Relaxed structures from a DFT study of these cases:
- bis(tert-butylimido)bis(dimethylamido)molybdenum adsorbed on a full inhibitor layer of bis(dimethylamino)dimethylsilane (bound by SiMe2(NMe2)2 + H* → SiC4H12N* + C2H7N; 1.8 per nm²) on amorphous Al2O3 with 7.2 OH per nm²
- the reaction O-H* + Mo(NtBu)2(NMe2)2 → O-Mo(NtBu)2(NMe2)* + HNMe2 (Mo(NtBu)2(NMe2)2 = bis(tert-butylimido)bis(dimethylamido)molybdenum) at a full inhibitor layer of bis(dimethylamino)dimethylsilane (bound by SiMe2(NMe2)2 + H* → SiC4H12N* + C2H7N; 1.8 per nm²) on amorphous Al2O3 with 7.2 OH per nm²
- the reaction O-[C4H12NSi]* + Mo(NtBu)2(NMe2)2 → O-Mo(NtBu)2(NMe2)* + [C4H12NSi]NMe2 (Mo(NtBu)2(NMe2)2 = bis(tert-butylimido)bis(dimethylamido)molybdenum) at a full inhibitor layer of bis(dimethylamino)dimethylsilane (bound by SiMe2(NMe2)2 + H* → SiC4H12N* + C2H7N; 1.8 per nm²) on amorphous Al2O3 with 7.2 OH per nm²
- bis(tert-butylimido)bis(dimethylamido)molybdenum adsorbed on a full inhibitor layer of bis(dimethylamino)dimethylsilane (bound by SiMe2(NMe2)2 + H* → SiC4H12N* + C2H7N; 1.8 per nm²), less one molecule per cell, on amorphous Al2O3 with 7.2 OH per nm²
- the reaction O-H* + Mo(NtBu)2(NMe2)2 → O-Mo(NtBu)2(NMe2)* + HNMe2 (Mo(NtBu)2(NMe2)2 = bis(tert-butylimido)bis(dimethylamido)molybdenum) at a full inhibitor layer of bis(dimethylamino)dimethylsilane (bound by SiMe2(NMe2)2 + H* → SiC4H12N* + C2H7N; 1.8 per nm²), less one molecule per cell, on amorphous Al2O3 with 7.2 OH per nm²
- the reaction O-[C4H12NSi]* + Mo(NtBu)2(NMe2)2 → O-Mo(NtBu)2(NMe2)* + [C4H12NSi]NMe2 (Mo(NtBu)2(NMe2)2 = bis(tert-butylimido)bis(dimethylamido)molybdenum) at a full inhibitor layer of bis(dimethylamino)dimethylsilane (bound by SiMe2(NMe2)2 + H* → SiC4H12N* + C2H7N; 1.8 per nm²), less one molecule per cell, on amorphous Al2O3 with 7.2 OH per nm²

They can include metastable forms and reference structures, such as a clean host or a free molecule. Learned potentials proposed many of the starting structures, and made any amorphous part.

A slab (Al36C20H66MoN6O61Si2), relaxed in r2SCAN+rVV10 with the first 52 atoms held:
192
Lattice="10.3634 0 0 -0.0736 10.699 0 0 0 35" pbc="T T F"
H 0.559 4.656 6
H 9.607 0.713 6.199
H 5.632 10.403 6.731
O 0.467 5.129 6.829
O 9.748 10.666 6.761
H 9.216 6.821 7.071
O 5.081 10.394 7.52
H 5.85 3.325 7.611
H 1.074 0.032 7.696
O 8.667 6.339 7.703
O 9.895 2.857 7.856
O 7.309 9.059 7.923
O 7.394 1.112 8.008
O 5.21 2.731 8.013
O 2.407 3.369 8.13
Al 9.449 4.684 8.081
Al 1.776 5.05 8.104
O 2.843 6.349 8.106
Al 8.641 10.293 8.097
O 1.708 0.529 8.281
Al 1.059 2.227 8.485
Al 5.694 1.061 8.626
O 7.882 4.029 8.639
O 9.609 8.793 8.656
Al 8.473 2.212 8.85
Al 5.698 9.097 8.78
Al 8.071 7.672 8.858
O 3.776 9.044 9.201
Al 3.864 3.176 9.336
O 0.419 4.942 9.326
O 9.387 0.712 9.424
Al 3.141 7.388 9.432
O 4.031 1.361 9.509
O 6.329 7.542 9.528
Al 2.936 10.63 9.5
O 5.972 10.427 9.972
Al 6.879 4.149 10.114
O 0.801 2.328 10.245
O 5.134 4.168 10.174
Al 10.305 8.272 10.16
O 1.593 7.613 10.329
O 9.011 7.104 10.36
O 7.605 2.534 10.503
O 2.728 4.054 10.619
Al 0.226 0.58 10.739
O 4.096 6.629 10.674
Al 0.954 4.024 10.781
O 1.936 10.629 10.955
O 7.274 5.504 11.122
Al 5.875 6.843 11.183
O 9.971 9.604 11.252
Al 4.009 4.947 11.604
Al 5.88 10.117 11.642
Al 8.891 5.936 11.703
O 10.054 4.548 11.951
Al 8.009 1.811 12.087
Al 1.991 7.263 12.082
O 9.739 1.323 12.216
O 6.369 8.453 12.205
O 4.384 10.535 12.507
O 6.882 0.546 12.581
O 2.473 5.641 12.564
O 5.236 5.971 12.615
O 0.273 7.417 12.659
Al 2.549 10.393 12.687
O 4.51 3.565 12.767
Al 10.101 9.119 12.894
O 2.727 8.534 13.066
O 7.624 3.111 13.18
O 2.314 1.419 13.338
O 8.615 5.926 13.513
O 0.873 10.23 13.534
Al 0.396 1.21 13.715
Al 3.497 2.586 13.834
Al 6.009 3.337 13.779
Al 9.679 4.366 13.807
Al 7.072 8.524 13.889
O 8.822 8.605 13.946
Al 5.362 0.234 14.041
O 0.314 2.924 14.319
Al 2.272 5.347 14.31
Al 5.137 6.153 14.316
O 5.073 1.91 14.499
O 0.553 5.518 14.538
Al 9.963 7.045 14.457
H 1.251 3.251 14.647
O 2.635 3.735 14.811
O 6.492 7.157 14.813
O 6.643 10.018 14.812
O 6.049 4.725 14.896
O 3.494 6.562 14.852
Al 2.849 8.317 14.939
O 3.928 9.933 14.919
O 9.419 0.938 14.963
Al 7.642 5.628 15.103
O 0.975 8.073 15.189
O 8.651 4.131 15.328
Al 8.059 10.676 15.703
Al 9.145 2.52 15.886
O 8.861 6.742 15.943
H 3.985 9.996 15.887
H 0.737 8.436 16.068
H 8.551 7.591 16.326
O 7.625 1.554 16.5
O 3.098 8.461 16.705
O 8.51 9.4 16.784
H 4.509 1.025 16.956
H 4.638 4.582 16.996
H 9.411 9.369 17.143
H 1.79 10.68 17.137
O 10.133 2.64 17.297
H 0.746 6.109 17.284
H 0.333 3.411 17.391
H 2.434 5.584 17.411
H 6.903 5.36 17.516
H 5.42 10.368 17.564
H 4.07 3.088 17.741
C 5.184 0.703 17.751
Si 6.666 1.821 17.863
N 6.14 3.445 17.938
C 4.771 3.913 17.856
C 1.66 6.202 17.877
H 0.383 0.386 18.007
Si 2.283 7.962 18
C 1.209 10.466 18.036
H 8.105 4.197 18.116
N 0.865 9.036 18.087
C 7.066 4.518 18.215
H 4.62 0.707 18.688
H 4.499 4.474 18.762
H 1.871 0.088 18.91
H 1.47 5.782 18.868
H 6.028 8.411 18.974
H 7.969 0.282 19.232
H 8.725 1.871 19.215
H 6.927 4.931 19.223
C 7.765 1.355 19.286
H 7.152 7.092 19.331
H 10.035 7.741 19.252
C 0.029 8.773 19.26
H 9.522 9.432 19.254
H 7.661 8.77 19.54
H 4.078 7.386 19.605
C 3.288 8.139 19.554
H 3.762 9.12 19.619
C 6.822 8.078 19.657
H 9.818 5.36 19.869
H 9.23 3.74 20.249
H 0.562 8.954 20.205
H 7.309 1.562 20.256
H 2.667 8.006 20.444
C 9.852 4.559 20.609
H 4.537 3.289 20.702
H 0.517 4.197 20.692
H 5.422 9.926 20.876
H 6.27 3.488 21.022
N 6.353 8.046 21.029
H 3.016 5.13 21.205
C 5.275 3.681 21.416
C 6.104 9.378 21.541
N 5.082 5.103 21.616
H 7.034 9.963 21.6
N 8.009 5.575 21.784
H 10.262 7.015 21.761
C 9.342 5.062 21.963
C 3.719 5.412 22.003
Mo 6.494 6.403 22.105
H 3.599 6.481 22.185
H 5.153 3.116 22.354
C 10.241 6.192 22.478
H 5.658 9.33 22.531
H 8.655 3.112 22.608
H 0.899 5.829 22.626
H 3.424 4.875 22.918
C 9.314 3.905 22.967
H 10.316 3.488 23.099
H 9.862 6.574 23.428
N 6.284 6.912 23.769
H 8.946 4.25 23.934
H 7.93 8.614 24.977
H 6.282 9.254 25.038
C 6.402 7.092 25.19
H 8.347 6.151 25.334
H 4.324 7.673 25.384
C 6.954 8.5 25.45
H 6.987 5.039 25.554
H 4.617 5.947 25.635
C 7.354 6.044 25.772
C 5.012 6.947 25.82
H 7.058 8.677 26.523
H 7.435 6.16 26.855
H 5.058 7.112 26.898

A slab (Al36C20H66MoN6O61Si2), relaxed in r2SCAN+rVV10 with the first 52 atoms held:
192
Lattice="10.3634 0 0 -0.0736 10.699 0 0 0 35" pbc="T T F"
H 0.559 4.656 6
H 9.607 0.713 6.199
H 5.632 10.403 6.731
O 0.467 5.129 6.829
O 9.748 10.666 6.761
H 9.216 6.821 7.071
O 5.081 10.394 7.52
H 5.85 3.325 7.611
H 1.074 0.032 7.696
O 8.667 6.339 7.703
O 9.895 2.857 7.856
O 7.309 9.059 7.923
O 7.394 1.112 8.008
O 5.21 2.731 8.013
O 2.407 3.369 8.13
Al 9.449 4.684 8.081
Al 1.776 5.05 8.104
O 2.843 6.349 8.106
Al 8.641 10.293 8.097
O 1.708 0.529 8.281
Al 1.059 2.227 8.485
Al 5.694 1.061 8.626
O 7.882 4.029 8.639
O 9.609 8.793 8.656
Al 8.473 2.212 8.85
Al 5.698 9.097 8.78
Al 8.071 7.672 8.858
O 3.776 9.044 9.201
Al 3.864 3.176 9.336
O 0.419 4.942 9.326
O 9.387 0.712 9.424
Al 3.141 7.388 9.432
O 4.031 1.361 9.509
O 6.329 7.542 9.528
Al 2.936 10.63 9.5
O 5.972 10.427 9.972
Al 6.879 4.149 10.114
O 0.801 2.328 10.245
O 5.134 4.168 10.174
Al 10.305 8.272 10.16
O 1.593 7.613 10.329
O 9.011 7.104 10.36
O 7.605 2.534 10.503
O 2.728 4.054 10.619
Al 0.226 0.58 10.739
O 4.096 6.629 10.674
Al 0.954 4.024 10.781
O 1.936 10.629 10.955
O 7.274 5.504 11.122
Al 5.875 6.843 11.183
O 9.971 9.604 11.252
Al 4.009 4.947 11.604
Al 5.879 10.119 11.644
Al 8.892 5.936 11.703
O 10.051 4.544 11.949
Al 8.012 1.812 12.086
Al 1.989 7.261 12.082
O 9.741 1.325 12.214
O 6.368 8.454 12.205
O 4.384 10.532 12.517
O 6.883 0.55 12.578
O 2.474 5.641 12.566
O 5.234 5.97 12.615
O 0.267 7.411 12.651
Al 2.547 10.39 12.686
O 4.514 3.56 12.764
Al 10.099 9.115 12.893
O 2.719 8.533 13.071
O 7.633 3.115 13.18
O 2.316 1.415 13.342
O 8.609 5.917 13.513
O 0.872 10.227 13.531
Al 0.397 1.206 13.714
Al 3.498 2.585 13.833
Al 6.013 3.333 13.776
Al 9.668 4.355 13.804
Al 7.068 8.524 13.891
O 8.816 8.597 13.938
Al 5.355 0.227 14.053
O 0.314 2.919 14.322
Al 2.268 5.348 14.311
Al 5.133 6.156 14.315
Al 9.953 7.036 14.449
O 5.074 1.907 14.503
O 0.547 5.51 14.529
H 1.251 3.251 14.644
O 2.635 3.736 14.807
O 6.489 7.156 14.816
O 6.646 10.021 14.814
O 6.047 4.723 14.889
O 3.49 6.565 14.859
Al 2.83 8.318 14.948
O 3.933 9.915 14.937
O 9.42 0.935 14.955
Al 7.641 5.621 15.105
O 0.957 8.065 15.179
O 8.654 4.124 15.338
Al 8.063 10.68 15.704
Al 9.176 2.516 15.892
O 8.86 6.736 15.941
H 3.986 9.98 15.905
H 0.729 8.397 16.072
H 8.55 7.588 16.321
O 7.659 1.555 16.523
O 3.019 8.472 16.721
O 8.509 9.394 16.773
H 4.62 4.496 16.882
H 4.602 0.937 16.976
H 0.862 5.96 17.128
H 9.401 9.361 17.149
O 10.186 2.603 17.289
H 0.435 3.336 17.373
H 6.824 5.356 17.408
H 2.541 5.46 17.398
H 4.083 2.979 17.601
H 5.562 10.327 17.602
C 5.278 0.647 17.784
C 4.736 3.837 17.75
C 1.72 6.062 17.798
H 1.78 10.6 17.802
Si 6.711 1.833 17.888
N 6.118 3.439 17.916
Si 2.264 7.842 18
H 8.026 4.304 18.189
C 6.968 4.575 18.177
N 0.771 8.79 18.192
H 0.202 0.114 18.377
C 1.031 10.205 18.492
H 4.379 4.381 18.636
H 4.697 0.625 18.708
H 1.444 5.634 18.767
H 9.883 7.228 18.85
H 6.719 5.064 19.131
C 10.19 8.226 19.165
H 9.292 8.847 19.225
H 8.113 0.421 19.314
C 7.824 1.476 19.33
H 8.744 2.062 19.261
H 4.282 7.443 19.341
H 2.681 1.814 19.52
C 3.344 7.979 19.512
H 1.396 10.347 19.52
H 2.433 3.556 19.731
H 3.601 9.016 19.747
C 2.322 2.582 20.21
H 0.254 8.161 20.178
H 7.338 1.683 20.285
H 1.26 2.404 20.39
H 2.867 7.53 20.388
H 8.417 4.368 20.52
H 10.172 4.13 20.567
H 9.5 5.768 20.642
H 4.954 1.807 20.652
H 4.843 3.573 20.716
C 9.349 4.733 20.953
C 4.612 2.651 21.254
C 3.106 2.542 21.526
H 3.112 0.376 21.643
H 4.521 7.443 22.138
H 5.166 2.651 22.196
C 2.814 1.227 22.261
N 2.719 3.645 22.359
H 1.748 1.144 22.479
H 9.783 2.531 22.492
H 8.039 2.861 22.528
C 9.288 4.639 22.478
H 2.421 8.592 22.476
H 7.217 5.268 22.578
H 4.668 5.735 22.595
H 8.384 6.593 22.737
C 9.013 3.19 22.898
C 4.246 6.695 22.894
N 0.185 5.061 23.04
C 8.18 5.556 23.007
N 2.806 6.594 23.019
H 3.364 1.182 23.202
Mo 1.91 4.865 23.327
H 1.095 7.765 23.32
C 2.178 7.875 23.273
H 4.716 6.996 23.842
H 9.022 3.102 23.987
H 8.111 5.49 24.094
H 2.522 8.315 24.22
H 3.962 3.421 24.898
N 2.079 4.297 25.203
C 3.225 3.554 25.689
H 0.197 4.97 25.827
H 2.923 2.561 26.052
C 1.065 4.449 26.225
H 3.71 4.077 26.524
H 0.744 3.468 26.605
H 1.45 5.02 27.081

A slab (Al36C20H66MoN6O61Si2), relaxed in r2SCAN+rVV10 with the first 52 atoms held:
192
Lattice="10.3634 0 0 -0.0736 10.699 0 0 0 35" pbc="T T F"
H 0.559 4.656 6
H 9.607 0.713 6.199
H 5.632 10.403 6.731
O 0.467 5.129 6.829
O 9.748 10.666 6.761
H 9.216 6.821 7.071
O 5.081 10.394 7.52
H 5.85 3.325 7.611
H 1.074 0.032 7.696
O 8.667 6.339 7.703
O 9.895 2.857 7.856
O 7.309 9.059 7.923
O 7.394 1.112 8.008
O 5.21 2.731 8.013
O 2.407 3.369 8.13
Al 9.449 4.684 8.081
Al 1.776 5.05 8.104
O 2.843 6.349 8.106
Al 8.641 10.293 8.097
O 1.708 0.529 8.281
Al 1.059 2.227 8.485
Al 5.694 1.061 8.626
O 7.882 4.029 8.639
O 9.609 8.793 8.656
Al 8.473 2.212 8.85
Al 5.698 9.097 8.78
Al 8.071 7.672 8.858
O 3.776 9.044 9.201
Al 3.864 3.176 9.336
O 0.419 4.942 9.326
O 9.387 0.712 9.424
Al 3.141 7.388 9.432
O 4.031 1.361 9.509
O 6.329 7.542 9.528
Al 2.936 10.63 9.5
O 5.972 10.427 9.972
Al 6.879 4.149 10.114
O 0.801 2.328 10.245
O 5.134 4.168 10.174
Al 10.305 8.272 10.16
O 1.593 7.613 10.329
O 9.011 7.104 10.36
O 7.605 2.534 10.503
O 2.728 4.054 10.619
Al 0.226 0.58 10.739
O 4.096 6.629 10.674
Al 0.954 4.024 10.781
O 1.936 10.629 10.955
O 7.274 5.504 11.122
Al 5.875 6.843 11.183
O 9.971 9.604 11.252
Al 4.009 4.947 11.604
Al 5.879 10.116 11.641
Al 8.892 5.933 11.702
O 10.056 4.548 11.952
Al 8.01 1.812 12.088
Al 1.993 7.264 12.084
O 9.738 1.325 12.213
O 6.366 8.453 12.206
O 4.382 10.532 12.503
O 6.88 0.547 12.58
O 2.475 5.643 12.567
O 5.237 5.97 12.616
O 0.275 7.419 12.664
Al 2.548 10.395 12.69
O 4.51 3.564 12.759
Al 10.098 9.12 12.894
O 2.727 8.535 13.069
O 7.624 3.114 13.177
O 2.311 1.423 13.332
O 8.617 5.921 13.512
O 0.869 10.23 13.538
Al 0.392 1.21 13.713
Al 3.494 2.588 13.826
Al 6.007 3.34 13.769
Al 9.685 4.365 13.81
Al 7.069 8.524 13.891
O 8.818 8.602 13.943
Al 5.354 0.237 14.037
O 0.319 2.922 14.318
Al 2.276 5.35 14.315
Al 5.134 6.152 14.318
O 5.073 1.914 14.49
O 0.555 5.516 14.543
Al 9.964 7.046 14.462
H 1.251 3.247 14.646
O 2.646 3.739 14.812
O 6.492 7.153 14.811
O 6.627 10.018 14.812
O 9.396 0.944 14.944
O 6.048 4.721 14.894
O 3.495 6.568 14.857
Al 2.843 8.325 14.942
O 3.9 9.963 14.914
Al 7.642 5.622 15.09
O 0.975 8.066 15.203
O 8.654 4.127 15.335
Al 8.044 10.681 15.697
Al 9.142 2.514 15.895
O 8.853 6.734 15.944
H 3.929 10.056 15.88
H 0.754 8.385 16.107
H 8.538 7.587 16.318
O 7.64 1.548 16.53
O 3.099 8.481 16.706
O 8.498 9.384 16.753
H 4.545 1.425 16.922
H 9.403 9.349 17.093
H 1.003 5.973 17.208
O 10.167 2.575 17.284
H 0.407 3.315 17.372
H 5.498 5.185 17.379
H 4.577 3.69 17.516
H 1.769 10.649 17.45
H 2.685 5.534 17.56
H 5.207 10.654 17.603
C 5.119 1.028 17.762
Si 6.77 1.872 17.942
C 1.834 6.13 17.904
C 5.341 4.295 18.006
Si 2.332 7.93 18.01
H 0.22 0.195 18.092
H 7.844 5.249 18.109
N 0.826 8.874 18.093
N 6.578 3.555 18.17
C 1.068 10.321 18.22
H 4.517 1.133 18.668
C 7.636 4.371 18.741
H 8.567 3.805 18.809
H 1.534 5.74 18.882
H 4.958 4.647 18.974
H 9.989 7.376 18.968
H 7.867 0.027 19.102
C 10.266 8.418 19.138
H 9.351 9.014 19.12
H 1.485 10.588 19.204
C 7.765 1.096 19.307
H 8.771 1.519 19.35
C 3.365 8.225 19.531
H 3.798 9.227 19.513
H 4.188 7.508 19.593
H 7.367 4.736 19.742
H 6.416 8.558 19.706
H 7.354 7.099 20.067
H 0.334 8.508 20.147
H 7.288 1.212 20.284
H 4.759 2.997 20.504
C 6.985 8.035 20.488
H 2.785 8.125 20.454
H 9.756 5.416 20.623
H 7.85 8.665 20.744
H 3.071 4.732 20.792
H 6.339 3.185 21.289
H 8.918 3.164 21.382
C 5.269 3.339 21.417
H 5.094 9.598 21.504
C 10.054 5.649 21.648
N 4.988 4.738 21.658
C 3.566 5 21.738
N 6.161 7.794 21.656
H 0.733 5.352 21.785
H 9.974 6.728 21.793
H 3.376 6.061 21.92
H 4.919 2.702 22.245
C 5.689 9.036 22.236
C 9.223 3.401 22.403
N 7.793 5.339 22.424
H 10.245 3.044 22.55
H 3.085 4.424 22.545
Mo 6.19 6.037 22.547
H 6.532 9.678 22.536
C 9.148 4.914 22.645
H 8.563 2.873 23.094
H 5.071 8.838 23.109
C 9.577 5.243 24.077
H 0.244 4.921 24.25
N 5.635 6.323 24.188
H 9.514 6.319 24.251
H 8.927 4.738 24.794
H 3.383 6.223 25.618
C 5.55 6.309 25.622
H 4.929 4.233 25.703
H 4.04 7.866 25.657
H 6.681 4.47 25.805
H 6.566 8.213 25.815
H 7.637 6.807 25.918
C 4.174 6.85 26.033
C 5.714 4.868 26.119
C 6.658 7.196 26.202
H 4.076 6.866 27.121
H 5.655 4.83 27.209
H 6.596 7.23 27.293

A slab (Al36C8H36N2O61Si2), relaxed in r2SCAN+rVV10 with the first 52 atoms held:
145
Lattice="10.3634 0 0 -0.0736 10.699 0 0 0 27.5" pbc="T T F"
H 0.559 4.656 6
H 9.607 0.713 6.199
H 5.632 10.403 6.731
O 0.467 5.129 6.829
O 9.748 10.666 6.761
H 9.216 6.821 7.071
O 5.081 10.394 7.52
H 5.85 3.325 7.611
H 1.074 0.032 7.696
O 8.667 6.339 7.703
O 9.895 2.857 7.856
O 7.309 9.059 7.923
O 7.394 1.112 8.008
O 5.21 2.731 8.013
O 2.407 3.369 8.13
Al 9.449 4.684 8.081
Al 1.776 5.05 8.104
O 2.843 6.349 8.106
Al 8.641 10.293 8.097
O 1.708 0.529 8.281
Al 1.059 2.227 8.485
Al 5.694 1.061 8.626
O 7.882 4.029 8.639
O 9.609 8.793 8.656
Al 8.473 2.212 8.85
Al 5.698 9.097 8.78
Al 8.071 7.672 8.858
O 3.776 9.044 9.201
Al 3.864 3.176 9.336
O 0.419 4.942 9.326
O 9.387 0.712 9.424
Al 3.141 7.388 9.432
O 4.031 1.361 9.509
O 6.329 7.542 9.528
Al 2.936 10.63 9.5
O 5.972 10.427 9.972
Al 6.879 4.149 10.114
O 0.801 2.328 10.245
O 5.134 4.168 10.174
Al 10.305 8.272 10.16
O 1.593 7.613 10.329
O 9.011 7.104 10.36
O 7.605 2.534 10.503
O 2.728 4.054 10.619
Al 0.226 0.58 10.739
O 4.096 6.629 10.674
Al 0.954 4.024 10.781
O 1.936 10.629 10.955
O 7.274 5.504 11.122
Al 5.875 6.843 11.183
O 9.971 9.604 11.252
Al 4.009 4.947 11.604
Al 5.884 10.117 11.639
Al 8.893 5.934 11.703
O 10.052 4.544 11.95
Al 8.012 1.815 12.088
Al 1.987 7.261 12.08
O 9.74 1.326 12.213
O 6.372 8.452 12.201
O 4.388 10.538 12.492
O 6.88 0.553 12.579
O 2.48 5.647 12.575
O 5.235 5.975 12.62
O 0.262 7.41 12.65
Al 2.555 10.398 12.687
O 4.515 3.567 12.764
Al 10.101 9.117 12.896
O 2.722 8.535 13.056
O 7.631 3.121 13.178
O 2.315 1.424 13.334
O 8.608 5.916 13.516
O 0.875 10.229 13.535
Al 0.396 1.208 13.713
Al 3.498 2.592 13.833
Al 6.012 3.342 13.777
Al 9.669 4.349 13.808
Al 7.069 8.516 13.885
Al 5.368 0.239 14.028
O 8.819 8.603 13.952
O 0.317 2.917 14.323
Al 2.271 5.357 14.322
Al 5.133 6.156 14.322
Al 9.95 7.025 14.444
O 5.079 1.913 14.493
O 0.547 5.503 14.531
H 1.248 3.251 14.646
O 2.645 3.745 14.813
O 6.492 7.155 14.819
O 6.643 10.011 14.801
O 9.398 0.938 14.937
O 6.045 4.725 14.903
O 3.495 6.583 14.878
Al 2.836 8.339 14.926
O 3.918 9.954 14.885
Al 7.641 5.619 15.11
O 0.97 8.042 15.148
O 8.648 4.117 15.34
Al 8.053 10.673 15.691
Al 9.146 2.504 15.899
O 8.865 6.731 15.942
H 3.906 10.064 15.851
H 0.793 8.359 16.041
H 8.58 7.578 16.346
O 7.638 1.533 16.522
O 2.941 8.611 16.68
O 8.51 9.4 16.786
H 4.529 1.021 16.936
H 4.723 4.628 17.114
O 10.157 2.553 17.294
H 0.413 3.277 17.394
H 5.453 10.339 17.445
H 2.365 5.618 17.467
H 9.052 9.62 17.547
H 4.126 3.054 17.628
H 7.044 5.269 17.621
C 5.201 0.651 17.713
H 0.874 6.529 17.713
H 1.17 10.142 17.666
Si 6.678 1.763 17.893
C 4.806 3.861 17.895
N 6.17 3.39 18.014
H 5.154 7.005 17.991
C 1.884 6.368 18.105
Si 2.898 7.952 18.153
H 8.124 4.088 18.38
C 7.093 4.447 18.357
H 4.624 0.565 18.637
H 4.457 4.306 18.837
C 4.612 7.544 18.774
C 1.147 10.026 18.752
H 5.178 8.448 19.009
H 1.78 5.93 19.102
H 0.147 9.656 19.054
H 1.322 0.331 19.182
N 2.209 9.153 19.195
H 7.938 0.185 19.292
C 7.755 1.264 19.323
H 8.725 1.764 19.275
H 6.855 4.901 19.328
H 4.609 6.905 19.661
H 7.282 1.492 20.281
C 2.232 8.991 20.632
H 3.061 8.348 20.933
H 1.303 8.546 21.022
H 2.364 9.959 21.131

A slab (Al36C20H66MoN6O61Si2), relaxed in r2SCAN+rVV10 with the first 52 atoms held:
192
Lattice="10.3634 0 0 -0.0736 10.699 0 0 0 35" pbc="T T F"
H 0.559 4.656 6
H 9.607 0.713 6.199
H 5.632 10.403 6.731
O 0.467 5.129 6.829
O 9.748 10.666 6.761
H 9.216 6.821 7.071
O 5.081 10.394 7.52
H 5.85 3.325 7.611
H 1.074 0.032 7.696
O 8.667 6.339 7.703
O 9.895 2.857 7.856
O 7.309 9.059 7.923
O 7.394 1.112 8.008
O 5.21 2.731 8.013
O 2.407 3.369 8.13
Al 9.449 4.684 8.081
Al 1.776 5.05 8.104
O 2.843 6.349 8.106
Al 8.641 10.293 8.097
O 1.708 0.529 8.281
Al 1.059 2.227 8.485
Al 5.694 1.061 8.626
O 7.882 4.029 8.639
O 9.609 8.793 8.656
Al 8.473 2.212 8.85
Al 5.698 9.097 8.78
Al 8.071 7.672 8.858
O 3.776 9.044 9.201
Al 3.864 3.176 9.336
O 0.419 4.942 9.326
O 9.387 0.712 9.424
Al 3.141 7.388 9.432
O 4.031 1.361 9.509
O 6.329 7.542 9.528
Al 2.936 10.63 9.5
O 5.972 10.427 9.972
Al 6.879 4.149 10.114
O 0.801 2.328 10.245
O 5.134 4.168 10.174
Al 10.305 8.272 10.16
O 1.593 7.613 10.329
O 9.011 7.104 10.36
O 7.605 2.534 10.503
O 2.728 4.054 10.619
Al 0.226 0.58 10.739
O 4.096 6.629 10.674
Al 0.954 4.024 10.781
O 1.936 10.629 10.955
O 7.274 5.504 11.122
Al 5.875 6.843 11.183
O 9.971 9.604 11.252
Al 4.009 4.947 11.604
Al 5.887 10.115 11.634
Al 8.894 5.926 11.704
O 10.05 4.547 11.943
Al 8.018 1.816 12.085
Al 1.983 7.266 12.079
O 9.732 1.299 12.243
O 6.387 8.453 12.195
O 4.389 10.525 12.486
O 6.88 0.556 12.574
O 2.478 5.652 12.562
O 5.237 5.97 12.609
O 4.544 3.553 12.735
O 0.262 7.422 12.665
Al 2.549 10.397 12.691
Al 10.106 9.13 12.9
O 2.701 8.544 13.058
O 7.656 3.126 13.175
O 2.347 1.398 13.355
O 8.625 5.91 13.525
O 0.856 10.245 13.572
Al 0.384 1.227 13.763
Al 3.524 2.585 13.803
Al 6.032 3.339 13.757
Al 9.675 4.322 13.823
Al 7.091 8.523 13.871
Al 5.377 0.23 14.011
O 8.839 8.637 13.987
O 0.391 2.948 14.225
Al 2.278 5.361 14.308
Al 5.154 6.159 14.304
O 5.099 1.905 14.477
O 0.557 5.501 14.534
Al 9.977 7.023 14.454
H 1.306 3.272 14.557
O 2.701 3.76 14.775
O 3.517 6.584 14.842
O 6.52 7.154 14.783
O 6.664 10.017 14.784
O 6.07 4.726 14.878
Al 2.852 8.324 14.936
O 3.957 9.886 14.875
O 9.437 1.043 15.111
Al 7.66 5.624 15.105
O 0.998 8.039 15.183
O 8.651 4.102 15.369
Al 8.062 10.679 15.695
H 4.008 9.952 15.845
O 8.881 6.732 15.947
H 0.857 8.258 16.113
Al 8.983 2.554 16.168
H 8.598 7.579 16.343
H 2.04 0.437 16.516
O 7.492 1.462 16.552
H 4.403 0.682 16.735
H 4.084 2.731 16.7
H 4.621 4.381 16.674
O 3.012 8.518 16.724
H 1.46 2.116 16.802
O 8.582 9.438 16.816
H 2.482 5.399 16.93
H 5.396 6.272 17.029
H 5.765 7.967 17.235
H 5.43 10.064 17.213
C 1.809 1.199 17.272
C 4.475 3.524 17.328
C 5.073 0.323 17.511
H 6.9 4.844 17.542
H 1.218 6.428 17.568
H 10.326 0.498 17.697
O 9.726 2.752 17.693
C 5.248 7.121 17.694
H 8.273 9.461 17.724
H 2.705 1.435 17.837
Si 6.39 1.573 17.827
C 2.224 6.045 17.77
N 5.728 3.126 17.943
Si 3.422 7.474 17.917
H 3.707 3.773 18.063
H 1.455 9.431 18.143
N 0.804 0.716 18.226
H 4.473 0.146 18.404
C 6.585 4.203 18.382
H 9.877 5.084 18.425
H 2.145 5.389 18.637
H 5.746 6.877 18.633
H 7.495 3.82 18.85
C 1.184 10.191 18.876
H 6.082 4.855 19.102
H 8.001 0.361 19.278
C 7.214 1.104 19.409
C 9.53 5.266 19.442
H 8.615 5.879 19.383
Mo 0.056 2.478 19.549
H 0.4 9.827 19.531
H 2.069 10.41 19.473
N 3.309 8.036 19.553
H 5.213 8.926 19.574
H 7.666 1.949 19.927
N 1.683 3.121 19.873
H 4.394 3.95 19.882
H 1.378 7.294 19.898
H 10.292 5.863 19.97
H 6.455 0.677 20.072
N 9.273 4.023 20.13
H 3.919 1.666 20.211
C 4.375 8.728 20.241
H 3.289 5.249 20.373
C 2.209 7.74 20.441
H 4.037 9.695 20.647
C 3.725 4.295 20.666
N 10.02 1.387 20.879
H 1.837 8.644 20.938
H 9.505 9.315 20.858
C 2.651 3.24 20.958
C 3.371 1.897 21.128
H 4.754 8.138 21.09
H 7.751 4.923 21.25
H 2.505 7.042 21.24
H 7.965 10.132 21.175
H 2.66 1.099 21.323
C 8.613 4.252 21.387
H 4.326 4.457 21.566
C 8.946 9.905 21.585
H 8.251 3.319 21.808
C 9.767 0.488 21.992
H 4.091 1.943 21.95
H 1.303 10.277 21.961
H 1.479 4.647 22.103
H 9.274 4.727 22.134
C 1.912 3.653 22.238
H 1.1 2.961 22.451
H 8.804 9.281 22.47
H 7.914 1.443 22.625
C 0.718 0.079 22.669
C 8.9 1.213 23.033
H 1.24 0.945 23.075
H 2.6 3.685 23.088
H 9.373 2.139 23.36
H 0.437 10.084 23.487
H 8.766 0.564 23.901
